Relaxed crystal structures

CuAlP2Se6 (R3), relaxed in r2SCAN+rVV10:
{"group": "R3", "cell": {"a": 6.301, "c": 20.128}, "sites": [["Al", "3a", 0, 0, 0.167], ["Cu", "3a", 0, 0, 0.9035], ["P", "3a", 0, 0, 0.4503], ["P", "3a", 0, 0, 0.5601], ["Se", "9b", 0.3155, 0.9956, 0.0907], ["Se", "9b", 0.6257, 0.977, 0.9252]]}

CuAlSi2P4 (I-42m), relaxed in r2SCAN+rVV10:
{"group": "I-42m", "cell": {"a": 5.217, "c": 10.772}, "sites": [["Cu", "2a", 0, 0, 0], ["Al", "2b", 0, 0, 0.5], ["Si", "4d", 0, 0.5, 0.25], ["P", "8i", 0.2422, 0.2422, 0.1262]]}

Li2CuAlP2 (P-4m2), relaxed in r2SCAN+rVV10:
{"group": "P-4m2", "cell": {"a": 3.956, "c": 5.634}, "sites": [["Cu", "1a", 0, 0, 0], ["Al", "1c", 0.5, 0.5, 0.5], ["Li", "1b", 0.5, 0.5, 0], ["Li", "1d", 0, 0, 0.5], ["P", "2g", 0, 0.5, 0.2503]]}

Li2CuAlP2 (P-4m2), relaxed in r2SCAN+rVV10:
{"group": "P-4m2", "cell": {"a": 3.93, "c": 5.918}, "sites": [["Cu", "1a", 0, 0, 0], ["Al", "1b", 0.5, 0.5, 0], ["Li", "1c", 0.5, 0.5, 0.5], ["Li", "1d", 0, 0, 0.5], ["P", "2g", 0, 0.5, 0.2358]]}

CaCuAlP2 (P3m1), relaxed in r2SCAN+rVV10:
{"group": "P3m1", "cell": {"a": 3.93, "c": 6.828}, "sites": [["Ca", "1a", 0, 0, 0], ["Cu", "1b", "1/3", "2/3", 0.6659], ["P", "1b", "1/3", "2/3", 0.292], ["Al", "1c", "2/3", "1/3", 0.4245], ["P", "1c", "2/3", "1/3", 0.762]]}

CuAl4P3S2 (I-4m2), relaxed in r2SCAN+rVV10:
{"group": "I-4m2", "cell": {"a": 3.815, "c": 26.822}, "sites": [["Cu", "2a", 0, 0, 0], ["Al", "4e", 0, 0, 0.5958], ["Al", "4e", 0, 0, 0.1984], ["S", "4f", 0, 0.5, 0.0479], ["P", "4f", 0, 0.5, 0.6468], ["P", "2c", 0, 0.5, 0.25]]}

CuAl4As3S2 (I-4m2), relaxed in r2SCAN+rVV10:
{"group": "I-4m2", "cell": {"a": 3.908, "c": 27.258}, "sites": [["Cu", "2a", 0, 0, 0], ["Al", "4e", 0, 0, 0.5914], ["Al", "4e", 0, 0, 0.1969], ["S", "4f", 0, 0.5, 0.0456], ["As", "4f", 0, 0.5, 0.6438], ["As", "2c", 0, 0.5, 0.25]]}

Li2CuAlP2 (P-4m2), relaxed in r2SCAN:
{"group": "P-4m2", "cell": {"a": 3.965, "c": 5.652}, "sites": [["Cu", "1a", 0, 0, 0], ["Al", "1c", 0.5, 0.5, 0.5], ["Li", "1b", 0.5, 0.5, 0], ["Li", "1d", 0, 0, 0.5], ["P", "2g", 0, 0.5, 0.2509]]}

CuAl2PS2 (I-4m2), relaxed in r2SCAN+rVV10:
{"group": "I-4m2", "cell": {"a": 3.769, "c": 15.985}, "sites": [["Cu", "2a", 0, 0, 0], ["Al", "4e", 0, 0, 0.6633], ["S", "4f", 0, 0.5, 0.0818], ["P", "2d", 0, 0.5, 0.75]]}

Li2CuAlP2 (I-42d), relaxed in r2SCAN+rVV10:
{"group": "I-42d", "cell": {"a": 5.633, "c": 11.163}, "sites": [["Cu", "4a", 0, 0, 0], ["Al", "4b", 0, 0, 0.5], ["Li", "8c", 0, 0, 0.2411], ["P", "8d", 0.2581, 0.25, 0.125]]}
